Relaxed structures from a DFT study of the etch step *AlF + *N + HF(g) + HF(g) → *AlF-F + *N-H + HF(g) (HF splitting its H-F bond over AlF and N, with a second HF as the proton's relay) on AlN(10-10), with one F on each top Al and one H on each top N

They can include metastable forms, forms that only their symmetry keeps from distorting, and reference structures, such as a clean host or a free molecule. Many lattices were held, and may come from another functional. Learned potentials proposed many of the starting structures, and made any amorphous part.

A slab (48 Al, 14 F, 14 H and 48 N atoms), relaxed in r2SCAN+rVV10 with the first 60 atoms held:
124
Lattice="10.556 0 0 -4.6852 8.7729 0 0 0 27.5" pbc="T T F"
F 1.662 0.183 6
F 4.399 1.645 6
F 7.137 3.107 6
F -0.681 4.57 6
F 2.057 6.031 6
F 4.794 7.494 6
H 8.136 1.237 6.637
H 0.318 2.699 6.636
H 3.056 4.161 6.636
H 5.794 5.623 6.637
H -2.025 7.085 6.637
H 0.713 8.548 6.637
Al 1.38 0.71 7.552
N 8.307 0.917 7.597
Al 4.118 2.172 7.552
N 0.489 2.379 7.597
Al 6.856 3.635 7.552
N 3.227 3.841 7.597
Al -0.963 5.097 7.552
N 5.964 5.304 7.597
Al 1.775 6.559 7.552
N -1.854 6.766 7.597
Al 4.513 8.021 7.552
N 0.884 8.228 7.597
Al 6.636 0.751 8.45
N 3.015 0.944 8.467
Al -1.182 2.213 8.45
N 5.753 2.406 8.467
Al 1.556 3.675 8.45
N -2.065 3.868 8.467
Al 4.294 5.137 8.45
N 0.672 5.33 8.467
Al -3.524 6.599 8.45
N 3.41 6.792 8.467
Al -0.787 8.061 8.45
N -4.408 8.254 8.467
N 6.924 0.213 10.236
N -0.894 1.675 10.236
N 1.843 3.137 10.236
N 4.581 4.599 10.236
N -3.237 6.062 10.236
N -0.499 7.524 10.236
Al 0 0 10.25
Al 2.738 1.462 10.25
Al 5.476 2.924 10.25
Al -2.342 4.386 10.25
Al 0.395 5.848 10.25
Al 3.133 7.311 10.25
Al 5.278 0.001 11.14
Al 8.015 1.463 11.14
Al 0.197 2.925 11.14
Al 2.935 4.387 11.14
Al 5.673 5.849 11.14
Al -2.145 7.311 11.14
N 1.646 0.213 11.15
N 4.383 1.675 11.15
N 7.121 3.137 11.151
N -0.697 4.6 11.15
N 2.041 6.062 11.15
N 4.779 7.524 11.15
Al 1.369 0.728 12.937
N 8.283 0.946 12.932
Al 4.11 2.19 12.937
N 0.471 2.402 12.926
Al 6.844 3.662 12.94
N 3.218 3.867 12.927
Al -0.975 5.123 12.935
N 5.96 5.342 12.94
Al 1.762 6.583 12.935
N -1.864 6.794 12.928
Al 4.496 8.045 12.937
N 0.87 8.253 12.925
Al 6.632 0.727 13.846
N 3.019 0.936 13.833
Al 9.374 2.202 13.82
N 5.754 2.411 13.835
Al 1.568 3.65 13.815
Al 4.304 5.125 13.816
N 0.676 5.317 13.822
N 3.405 6.798 13.844
Al -0.766 8.032 13.838
N 6.144 8.251 13.836
N -2.07 3.884 13.852
Al -3.491 6.592 13.85
Al 10.523 0.033 15.603
N 6.869 0.227 15.635
Al 2.73 1.475 15.607
N 9.645 1.684 15.595
Al 5.474 2.928 15.616
N 1.851 3.129 15.596
Al -2.343 4.432 15.637
N 4.602 4.597 15.601
Al 0.394 5.851 15.6
Al 3.074 7.358 15.623
N -0.484 7.483 15.597
N -3.204 6.109 15.667
Al 5.662 5.869 16.43
N 2.068 6.003 16.435
N 1.609 0.217 16.455
Al 8.008 1.441 16.509
N 4.394 1.672 16.479
Al 0.212 2.893 16.504
N 7.135 3.131 16.48
Al 2.955 4.355 16.492
N -0.671 4.566 16.481
N 4.762 7.513 16.464
Al -2.06 7.405 16.669
Al 0.5 8.717 16.693
H 1.464 0.605 17.396
H 4.161 2.015 17.419
H 1.898 6.255 17.414
H 4.594 7.841 17.423
H 6.974 3.378 17.46
H -0.727 4.854 17.466
F -1.008 8.28 17.872
F 8.398 1.027 18.077
F 0.534 2.404 18.066
F 3.319 3.905 18.06
F 5.997 5.467 18.102
F 1.391 8.259 18.096
H 7.133 5.99 18.315
F -2.507 6.483 18.267
F 0.394 6.104 18.916
H 0.636 7.022 18.852

A slab (48 Al, 14 F, 14 H and 48 N atoms), relaxed in r2SCAN+rVV10 with the first 60 atoms held:
124
Lattice="10.556 0 0 -4.6852 8.7729 0 0 0 27.5" pbc="T T F"
F 1.662 0.183 6
F 4.399 1.645 6
F 7.137 3.107 6
F -0.681 4.57 6
F 2.057 6.031 6
F 4.794 7.494 6
H 8.136 1.237 6.637
H 0.318 2.699 6.636
H 3.056 4.161 6.636
H 5.794 5.623 6.637
H -2.025 7.085 6.637
H 0.713 8.548 6.637
Al 1.38 0.71 7.552
N 8.307 0.917 7.597
Al 4.118 2.172 7.552
N 0.489 2.379 7.597
Al 6.856 3.635 7.552
N 3.227 3.841 7.597
Al -0.963 5.097 7.552
N 5.964 5.304 7.597
Al 1.775 6.559 7.552
N -1.854 6.766 7.597
Al 4.513 8.021 7.552
N 0.884 8.228 7.597
Al 6.636 0.751 8.45
N 3.015 0.944 8.467
Al -1.182 2.213 8.45
N 5.753 2.406 8.467
Al 1.556 3.675 8.45
N -2.065 3.868 8.467
Al 4.294 5.137 8.45
N 0.672 5.33 8.467
Al -3.524 6.599 8.45
N 3.41 6.792 8.467
Al -0.787 8.061 8.45
N -4.408 8.254 8.467
N 6.924 0.213 10.236
N -0.894 1.675 10.236
N 1.843 3.137 10.236
N 4.581 4.599 10.236
N -3.237 6.062 10.236
N -0.499 7.524 10.236
Al 0 0 10.25
Al 2.738 1.462 10.25
Al 5.476 2.924 10.25
Al -2.342 4.386 10.25
Al 0.395 5.848 10.25
Al 3.133 7.311 10.25
Al 5.278 0.001 11.14
Al 8.015 1.463 11.14
Al 0.197 2.925 11.14
Al 2.935 4.387 11.14
Al 5.673 5.849 11.14
Al -2.145 7.311 11.14
N 1.646 0.213 11.15
N 4.383 1.675 11.15
N 7.121 3.137 11.151
N -0.697 4.6 11.15
N 2.041 6.062 11.15
N 4.779 7.524 11.15
Al 1.382 0.737 12.941
N 8.299 0.94 12.917
Al 4.107 2.191 12.94
N 0.489 2.411 12.921
Al 6.848 3.651 12.928
N 3.203 3.865 12.923
Al -0.972 5.122 12.945
N 5.939 5.316 12.904
Al 1.757 6.59 12.946
Al 4.501 8.044 12.936
N -1.861 6.801 12.955
N 0.853 8.257 12.953
Al 6.655 0.737 13.819
Al -1.154 2.179 13.809
N 5.759 2.409 13.827
Al 1.557 3.677 13.826
N 8.501 3.844 13.816
Al 4.296 5.115 13.812
Al 7.016 6.579 13.761
N 3.415 6.793 13.832
N -4.4 8.254 13.836
N 3.021 0.941 13.857
N 0.655 5.361 13.87
Al -0.777 8.041 13.922
N 7.167 5.894 15.482
Al 0.029 0.007 15.629
N 6.979 0.232 15.584
Al 2.746 1.517 15.621
N -0.854 1.67 15.586
Al 5.483 2.957 15.605
N 1.84 3.145 15.592
Al 8.214 4.338 15.599
N 4.558 4.581 15.581
Al 3.138 7.333 15.617
Al 0.369 5.897 15.682
N -0.475 7.586 15.787
H -2.814 6.524 16.02
N 1.662 0.261 16.54
Al 8.084 1.437 16.513
N 4.433 1.684 16.463
Al 0.215 2.918 16.508
N 7.151 3.076 16.473
Al 2.939 4.358 16.503
N -0.701 4.568 16.462
Al 5.611 5.786 16.542
N 2.08 6.029 16.452
N 4.815 7.491 16.479
Al 5.409 0.066 16.6
Al -1.736 7.849 17.219
H 1.361 0.745 17.405
H 4.237 2.015 17.417
H 6.983 3.414 17.429
H -0.886 4.869 17.427
H 1.933 6.29 17.432
H 4.637 7.827 17.435
F -2.379 6.467 17.89
F 8.481 0.971 18.06
F 0.509 2.401 18.064
F 3.195 3.82 18.055
F 5.813 5.176 18.072
F 1.457 8.355 18.058
F -0.947 8.736 18.394
F 0.323 6.266 18.794
H 0.646 7.153 18.867

A slab (48 Al, 14 F, 14 H and 48 N atoms), relaxed in r2SCAN+rVV10 with the first 60 atoms held:
124
Lattice="10.556 0 0 -4.6852 8.7729 0 0 0 27.5" pbc="T T F"
F 1.662 0.183 6
F 4.399 1.645 6
F 7.137 3.107 6
F -0.681 4.57 6
F 2.057 6.031 6
F 4.794 7.494 6
H 8.136 1.237 6.637
H 0.318 2.699 6.636
H 3.056 4.161 6.636
H 5.794 5.623 6.637
H -2.025 7.085 6.637
H 0.713 8.548 6.637
Al 1.38 0.71 7.552
N 8.307 0.917 7.597
Al 4.118 2.172 7.552
N 0.489 2.379 7.597
Al 6.856 3.635 7.552
N 3.227 3.841 7.597
Al -0.963 5.097 7.552
N 5.964 5.304 7.597
Al 1.775 6.559 7.552
N -1.854 6.766 7.597
Al 4.513 8.021 7.552
N 0.884 8.228 7.597
Al 6.636 0.751 8.45
N 3.015 0.944 8.467
Al -1.182 2.213 8.45
N 5.753 2.406 8.467
Al 1.556 3.675 8.45
N -2.065 3.868 8.467
Al 4.294 5.137 8.45
N 0.672 5.33 8.467
Al -3.524 6.599 8.45
N 3.41 6.792 8.467
Al -0.787 8.061 8.45
N -4.408 8.254 8.467
N 6.924 0.213 10.236
N -0.894 1.675 10.236
N 1.843 3.137 10.236
N 4.581 4.599 10.236
N -3.237 6.062 10.236
N -0.499 7.524 10.236
Al 0 0 10.25
Al 2.738 1.462 10.25
Al 5.476 2.924 10.25
Al -2.342 4.386 10.25
Al 0.395 5.848 10.25
Al 3.133 7.311 10.25
Al 5.278 0.001 11.14
Al 8.015 1.463 11.14
Al 0.197 2.925 11.14
Al 2.935 4.387 11.14
Al 5.673 5.849 11.14
Al -2.145 7.311 11.14
N 1.646 0.213 11.15
N 4.383 1.675 11.15
N 7.121 3.137 11.151
N -0.697 4.6 11.15
N 2.041 6.062 11.15
N 4.779 7.524 11.15
Al 1.383 0.736 12.942
N 8.295 0.94 12.919
Al 4.107 2.191 12.941
N 0.489 2.409 12.922
Al 6.847 3.651 12.927
N 3.207 3.867 12.926
Al -0.971 5.121 12.941
N 5.937 5.316 12.905
Al 1.759 6.59 12.945
Al 4.497 8.045 12.939
N -1.86 6.8 12.953
N 0.853 8.256 12.95
Al 6.647 0.738 13.827
Al -1.155 2.178 13.809
N 5.757 2.414 13.825
Al 1.562 3.671 13.827
N 8.5 3.845 13.814
Al 4.295 5.119 13.819
Al 7.015 6.58 13.75
N 3.411 6.796 13.839
N -4.399 8.253 13.835
N 3.021 0.941 13.858
N 0.659 5.354 13.86
Al -0.773 8.041 13.922
N 7.188 5.915 15.489
Al 0.028 0.007 15.629
N 6.951 0.246 15.592
Al 2.757 1.505 15.627
N -0.851 1.668 15.586
Al 5.49 2.952 15.604
N 1.855 3.139 15.596
Al 8.224 4.344 15.594
N 4.577 4.59 15.597
Al 3.111 7.35 15.627
Al 0.372 5.897 15.66
N -0.483 7.575 15.772
H -2.743 6.586 15.911
N -0.683 4.559 16.445
N 1.67 0.241 16.548
Al 8.075 1.436 16.508
N 4.441 1.692 16.468
Al 0.225 2.909 16.504
N 7.155 3.094 16.468
Al 2.944 4.361 16.508
Al 5.615 5.822 16.52
N 2.068 6.016 16.454
N 4.794 7.506 16.466
Al 5.388 0.041 16.686
Al -1.734 7.822 17.216
H 1.349 0.693 17.423
H 4.229 2.042 17.411
H 7.01 3.401 17.437
H -0.901 4.856 17.403
H 1.944 6.371 17.411
H 4.663 7.837 17.433
F -2.128 6.374 17.948
F 1.568 8.183 17.996
F 8.466 1.047 18.074
F 0.54 2.431 18.067
F 3.259 3.857 18.064
F 5.901 5.372 18.114
F -0.79 8.71 18.281
H 6.364 6.835 18.992
F 6.38 7.775 19.014

A slab (48 Al, 14 F, 14 H and 48 N atoms), relaxed in r2SCAN+rVV10 with the first 60 atoms held:
124
Lattice="10.556 0 0 -4.6852 8.7729 0 0 0 27.5" pbc="T T F"
F 1.662 0.183 6
F 4.399 1.645 6
F 7.137 3.107 6
F -0.681 4.57 6
F 2.057 6.031 6
F 4.794 7.494 6
H 8.136 1.237 6.637
H 0.318 2.699 6.636
H 3.056 4.161 6.636
H 5.794 5.623 6.637
H -2.025 7.085 6.637
H 0.713 8.548 6.637
Al 1.38 0.71 7.552
N 8.307 0.917 7.597
Al 4.118 2.172 7.552
N 0.489 2.379 7.597
Al 6.856 3.635 7.552
N 3.227 3.841 7.597
Al -0.963 5.097 7.552
N 5.964 5.304 7.597
Al 1.775 6.559 7.552
N -1.854 6.766 7.597
Al 4.513 8.021 7.552
N 0.884 8.228 7.597
Al 6.636 0.751 8.45
N 3.015 0.944 8.467
Al -1.182 2.213 8.45
N 5.753 2.406 8.467
Al 1.556 3.675 8.45
N -2.065 3.868 8.467
Al 4.294 5.137 8.45
N 0.672 5.33 8.467
Al -3.524 6.599 8.45
N 3.41 6.792 8.467
Al -0.787 8.061 8.45
N -4.408 8.254 8.467
N 6.924 0.213 10.236
N -0.894 1.675 10.236
N 1.843 3.137 10.236
N 4.581 4.599 10.236
N -3.237 6.062 10.236
N -0.499 7.524 10.236
Al 0 0 10.25
Al 2.738 1.462 10.25
Al 5.476 2.924 10.25
Al -2.342 4.386 10.25
Al 0.395 5.848 10.25
Al 3.133 7.311 10.25
Al 5.278 0.001 11.14
Al 8.015 1.463 11.14
Al 0.197 2.925 11.14
Al 2.935 4.387 11.14
Al 5.673 5.849 11.14
Al -2.145 7.311 11.14
N 1.646 0.213 11.15
N 4.383 1.675 11.15
N 7.121 3.137 11.151
N -0.697 4.6 11.15
N 2.041 6.062 11.15
N 4.779 7.524 11.15
Al 1.367 0.732 12.938
N 8.292 0.943 12.928
Al 4.107 2.194 12.939
N 0.474 2.406 12.928
Al 6.844 3.658 12.938
N 3.214 3.869 12.928
Al -0.974 5.118 12.939
N 5.951 5.332 12.929
Al 1.765 6.582 12.939
N -1.868 6.792 12.929
Al 4.502 8.043 12.94
N 0.87 8.255 12.93
Al 6.647 0.733 13.826
N 3.015 0.94 13.835
Al 9.382 2.195 13.824
N 5.754 2.408 13.839
Al 1.567 3.657 13.823
N 8.488 3.87 13.839
Al 4.304 5.122 13.825
N 0.673 5.332 13.837
Al -3.513 6.581 13.828
N 3.408 6.795 13.845
Al -0.776 8.04 13.826
N -4.408 8.254 13.843
Al 10.543 0.021 15.628
N 6.92 0.209 15.613
Al 2.727 1.485 15.617
N 9.654 1.669 15.602
Al 5.463 2.955 15.62
N 1.847 3.137 15.602
Al -2.353 4.405 15.626
N 4.585 4.61 15.606
Al 0.39 5.857 15.625
N -3.231 6.066 15.617
Al 3.122 7.327 15.633
N -0.496 7.517 15.617
N 4.397 1.662 16.448
Al 5.28 0.001 16.497
N 1.659 0.192 16.47
Al 8.024 1.446 16.521
Al 0.211 2.895 16.508
N 7.133 3.113 16.475
Al 2.948 4.366 16.52
N -0.682 4.558 16.451
Al 5.683 5.833 16.524
N 2.053 6.036 16.48
Al -2.138 7.306 16.513
N 4.793 7.499 16.482
H 1.532 0.517 17.439
H 4.192 1.941 17.419
H 6.958 3.431 17.437
H -0.76 4.819 17.442
H 4.625 7.821 17.444
H 1.862 6.284 17.461
F 8.265 0.901 18.075
F 0.462 2.359 18.059
F 3.256 3.857 18.069
F 6.006 5.323 18.075
F -1.853 6.85 18.112
F 0.773 8.338 18.118
H -0.517 6.266 18.899
H 4.176 0.272 19.038
F 0.219 5.679 18.962
F 3.413 0.818 19.071

A slab (48 Al, 14 F, 14 H and 48 N atoms), relaxed in r2SCAN+rVV10 with the first 60 atoms held:
124
Lattice="10.556 0 0 -4.6852 8.7729 0 0 0 27.5" pbc="T T F"
F 1.662 0.183 6
F 4.399 1.645 6
F 7.137 3.107 6
F -0.681 4.57 6
F 2.057 6.031 6
F 4.794 7.494 6
H 8.136 1.237 6.637
H 0.318 2.699 6.636
H 3.056 4.161 6.636
H 5.794 5.623 6.637
H -2.025 7.085 6.637
H 0.713 8.548 6.637
Al 1.38 0.71 7.552
N 8.307 0.917 7.597
Al 4.118 2.172 7.552
N 0.489 2.379 7.597
Al 6.856 3.635 7.552
N 3.227 3.841 7.597
Al -0.963 5.097 7.552
N 5.964 5.304 7.597
Al 1.775 6.559 7.552
N -1.854 6.766 7.597
Al 4.513 8.021 7.552
N 0.884 8.228 7.597
Al 6.636 0.751 8.45
N 3.015 0.944 8.467
Al -1.182 2.213 8.45
N 5.753 2.406 8.467
Al 1.556 3.675 8.45
N -2.065 3.868 8.467
Al 4.294 5.137 8.45
N 0.672 5.33 8.467
Al -3.524 6.599 8.45
N 3.41 6.792 8.467
Al -0.787 8.061 8.45
N -4.408 8.254 8.467
N 6.924 0.213 10.236
N -0.894 1.675 10.236
N 1.843 3.137 10.236
N 4.581 4.599 10.236
N -3.237 6.062 10.236
N -0.499 7.524 10.236
Al 0 0 10.25
Al 2.738 1.462 10.25
Al 5.476 2.924 10.25
Al -2.342 4.386 10.25
Al 0.395 5.848 10.25
Al 3.133 7.311 10.25
Al 5.278 0.001 11.14
Al 8.015 1.463 11.14
Al 0.197 2.925 11.14
Al 2.935 4.387 11.14
Al 5.673 5.849 11.14
Al -2.145 7.311 11.14
N 1.646 0.213 11.15
N 4.383 1.675 11.15
N 7.121 3.137 11.151
N -0.697 4.6 11.15
N 2.041 6.062 11.15
N 4.779 7.524 11.15
Al 1.368 0.733 12.94
N 8.292 0.944 12.928
Al 4.107 2.195 12.94
N 0.475 2.407 12.928
Al 6.843 3.656 12.939
N 3.213 3.869 12.929
Al -0.974 5.119 12.938
N 5.951 5.331 12.928
Al 1.764 6.581 12.939
N -1.868 6.793 12.928
Al 4.502 8.044 12.939
N 0.87 8.255 12.929
Al 6.646 0.734 13.827
N 3.014 0.944 13.839
Al -1.172 2.194 13.824
N 5.753 2.408 13.841
Al 1.569 3.654 13.828
N -2.066 3.869 13.839
Al 4.305 5.12 13.827
N 0.673 5.329 13.838
Al -3.515 6.582 13.824
N 3.41 6.794 13.84
Al -0.777 8.044 13.823
N -4.409 8.256 13.843
Al -0.013 0.023 15.629
N 6.921 0.212 15.61
Al 2.733 1.479 15.628
N 9.659 1.675 15.606
Al 5.464 2.946 15.629
N 1.847 3.135 15.612
Al 8.201 4.405 15.621
N 4.586 4.603 15.608
Al 0.388 5.868 15.619
N -3.234 6.064 15.609
Al 3.121 7.332 15.623
N -0.502 7.52 15.607
N 1.656 0.185 16.474
Al 8.025 1.444 16.521
N 4.404 1.651 16.465
Al 0.209 2.903 16.517
N 7.137 3.114 16.477
Al 2.95 4.369 16.522
N -0.682 4.574 16.465
Al 5.683 5.833 16.521
N 2.054 6.036 16.467
Al -2.138 7.301 16.5
N 4.79 7.498 16.477
Al 0.599 8.757 16.519
H 1.55 0.516 17.444
H 4.201 1.908 17.443
H 6.964 3.431 17.439
H -0.839 4.862 17.437
H 1.888 6.35 17.431
H 4.618 7.82 17.438
F 8.289 0.904 18.073
F 0.439 2.412 18.085
F 3.247 3.913 18.088
F 6.016 5.338 18.076
F -1.853 6.754 18.081
F 0.841 8.18 18.065
F 3.064 1.026 18.911
H -1.445 7.243 19.539
H 3.273 0.367 19.568
F -1.262 7.769 20.307

A slab (48 Al, 14 F, 14 H and 48 N atoms), relaxed in r2SCAN+rVV10 with the first 60 atoms held:
124
Lattice="10.556 0 0 -4.6852 8.7729 0 0 0 27.5" pbc="T T F"
F 1.662 0.183 6
F 4.399 1.645 6
F 7.137 3.107 6
F -0.681 4.57 6
F 2.057 6.031 6
F 4.794 7.494 6
H 8.136 1.237 6.637
H 0.318 2.699 6.636
H 3.056 4.161 6.636
H 5.794 5.623 6.637
H -2.025 7.085 6.637
H 0.713 8.548 6.637
Al 1.38 0.71 7.552
N 8.307 0.917 7.597
Al 4.118 2.172 7.552
N 0.489 2.379 7.597
Al 6.856 3.635 7.552
N 3.227 3.841 7.597
Al -0.963 5.097 7.552
N 5.964 5.304 7.597
Al 1.775 6.559 7.552
N -1.854 6.766 7.597
Al 4.513 8.021 7.552
N 0.884 8.228 7.597
Al 6.636 0.751 8.45
N 3.015 0.944 8.467
Al -1.182 2.213 8.45
N 5.753 2.406 8.467
Al 1.556 3.675 8.45
N -2.065 3.868 8.467
Al 4.294 5.137 8.45
N 0.672 5.33 8.467
Al -3.524 6.599 8.45
N 3.41 6.792 8.467
Al -0.787 8.061 8.45
N -4.408 8.254 8.467
N 6.924 0.213 10.236
N -0.894 1.675 10.236
N 1.843 3.137 10.236
N 4.581 4.599 10.236
N -3.237 6.062 10.236
N -0.499 7.524 10.236
Al 0 0 10.25
Al 2.738 1.462 10.25
Al 5.476 2.924 10.25
Al -2.342 4.386 10.25
Al 0.395 5.848 10.25
Al 3.133 7.311 10.25
Al 5.278 0.001 11.14
Al 8.015 1.463 11.14
Al 0.197 2.925 11.14
Al 2.935 4.387 11.14
Al 5.673 5.849 11.14
Al -2.145 7.311 11.14
N 1.646 0.213 11.15
N 4.383 1.675 11.15
N 7.121 3.137 11.151
N -0.697 4.6 11.15
N 2.041 6.062 11.15
N 4.779 7.524 11.15
Al 1.368 0.732 12.938
N 8.292 0.945 12.933
Al 4.108 2.195 12.939
N 0.473 2.405 12.929
Al 6.844 3.656 12.941
N 3.214 3.869 12.928
Al -0.976 5.118 12.938
N 5.95 5.33 12.927
Al 1.765 6.581 12.938
N -1.869 6.792 12.928
Al 4.501 8.044 12.939
N 0.872 8.256 12.929
Al 6.646 0.733 13.831
N 3.016 0.943 13.833
Al -1.171 2.195 13.831
N 5.753 2.406 13.844
Al 1.567 3.655 13.822
N -2.066 3.868 13.843
Al 4.305 5.121 13.826
N 0.672 5.329 13.833
Al 7.04 6.581 13.825
N 3.41 6.796 13.841
Al -0.775 8.042 13.822
N 6.145 8.257 13.841
Al 10.544 0.021 15.627
N 6.921 0.214 15.621
Al 2.729 1.477 15.617
N -0.893 1.679 15.621
Al 5.464 2.946 15.63
N 1.844 3.132 15.605
Al -2.355 4.409 15.629
N 4.584 4.6 15.607
Al 0.389 5.865 15.617
N 7.316 6.06 15.606
Al 3.123 7.332 15.627
N -0.495 7.52 15.604
N 1.658 0.182 16.45
Al 8.024 1.448 16.528
N 4.395 1.653 16.469
Al 0.209 2.921 16.513
N 7.134 3.113 16.481
Al 2.945 4.371 16.505
N -0.685 4.579 16.467
Al 5.683 5.831 16.522
N 2.061 6.035 16.45
Al -2.136 7.294 16.504
N 4.792 7.499 16.478
Al 0.59 8.76 16.514
H 1.579 0.459 17.438
H 4.192 1.922 17.442
H 6.961 3.438 17.441
H -0.793 4.896 17.441
H 1.875 6.259 17.437
H 4.622 7.815 17.441
F 8.304 0.92 18.083
F 0.499 2.487 18.11
F 3.183 3.883 18.078
F 5.966 5.299 18.073
F -1.862 6.829 18.078
F 0.792 8.269 18.107
F 2.63 1.31 18.947
H 2.004 2.011 18.926
F 0.561 5.828 18.94
H 0.316 6.735 18.928

A slab (48 Al, 13 F, 13 H and 48 N atoms), relaxed in r2SCAN+rVV10 with the first 60 atoms held:
122
Lattice="10.556 0 0 -4.6852 8.7729 0 0 0 27.5" pbc="T T F"
F 1.662 0.183 6
F 4.399 1.645 6
F 7.137 3.107 6
F -0.681 4.57 6
F 2.057 6.031 6
F 4.794 7.494 6
H 8.136 1.237 6.637
H 0.318 2.699 6.636
H 3.056 4.161 6.636
H 5.794 5.623 6.637
H -2.025 7.085 6.637
H 0.713 8.548 6.637
Al 1.38 0.71 7.552
N 8.307 0.917 7.597
Al 4.118 2.172 7.552
N 0.489 2.379 7.597
Al 6.856 3.635 7.552
N 3.227 3.841 7.597
Al -0.963 5.097 7.552
N 5.964 5.304 7.597
Al 1.775 6.559 7.552
N -1.854 6.766 7.597
Al 4.513 8.021 7.552
N 0.884 8.228 7.597
Al 6.636 0.751 8.45
N 3.015 0.944 8.467
Al -1.182 2.213 8.45
N 5.753 2.406 8.467
Al 1.556 3.675 8.45
N -2.065 3.868 8.467
Al 4.294 5.137 8.45
N 0.672 5.33 8.467
Al -3.524 6.599 8.45
N 3.41 6.792 8.467
Al -0.787 8.061 8.45
N -4.408 8.254 8.467
N 6.924 0.213 10.236
N -0.894 1.675 10.236
N 1.843 3.137 10.236
N 4.581 4.599 10.236
N -3.237 6.062 10.236
N -0.499 7.524 10.236
Al 0 0 10.25
Al 2.738 1.462 10.25
Al 5.476 2.924 10.25
Al -2.342 4.386 10.25
Al 0.395 5.848 10.25
Al 3.133 7.311 10.25
Al 5.278 0.001 11.14
Al 8.015 1.463 11.14
Al 0.197 2.925 11.14
Al 2.935 4.387 11.14
Al 5.673 5.849 11.14
Al -2.145 7.311 11.14
N 1.646 0.213 11.15
N 4.383 1.675 11.15
N 7.121 3.137 11.151
N -0.697 4.6 11.15
N 2.041 6.062 11.15
N 4.779 7.524 11.15
Al 1.382 0.736 12.942
N 8.296 0.94 12.919
Al 4.107 2.192 12.94
N 0.488 2.409 12.921
Al 6.846 3.652 12.927
N 3.205 3.867 12.924
Al -0.973 5.122 12.941
N 5.939 5.318 12.906
Al 1.759 6.591 12.945
Al 4.499 8.045 12.939
N -1.861 6.801 12.954
N 0.854 8.257 12.95
Al 6.649 0.738 13.827
Al -1.155 2.178 13.809
N 5.757 2.413 13.824
Al 1.56 3.673 13.824
N 8.501 3.846 13.814
Al 4.294 5.119 13.817
Al 7.016 6.581 13.76
N 3.412 6.796 13.838
N -4.4 8.254 13.841
N 3.02 0.942 13.856
N 0.658 5.355 13.862
Al -0.772 8.042 13.918
N 7.175 5.906 15.492
Al 0.025 0.007 15.635
N 6.96 0.241 15.59
Al 2.754 1.516 15.62
N -0.853 1.671 15.587
Al 5.487 2.954 15.602
N 1.844 3.142 15.593
Al 8.215 4.341 15.594
N 4.563 4.584 15.588
Al 3.119 7.344 15.627
Al 0.372 5.897 15.661
N -0.474 7.579 15.767
H -2.778 6.553 15.976
Al 8.076 1.436 16.512
N 4.439 1.69 16.463
Al 0.217 2.916 16.503
N 7.153 3.085 16.469
Al 2.94 4.359 16.508
N -0.695 4.57 16.457
Al 5.611 5.796 16.544
N 2.068 6.018 16.457
N 4.804 7.497 16.484
N 1.666 0.254 16.554
Al 5.399 0.046 16.681
Al -1.719 7.841 17.188
H 1.364 0.743 17.416
H 4.232 2.044 17.406
H 6.987 3.421 17.426
H -0.917 4.862 17.416
H 1.944 6.37 17.416
H 4.623 7.829 17.441
F -2.236 6.454 17.949
F 1.577 8.2 17.998
F 8.494 1.018 18.067
F 0.526 2.416 18.064
F 3.206 3.825 18.061
F 5.863 5.218 18.078
F -0.781 8.708 18.277
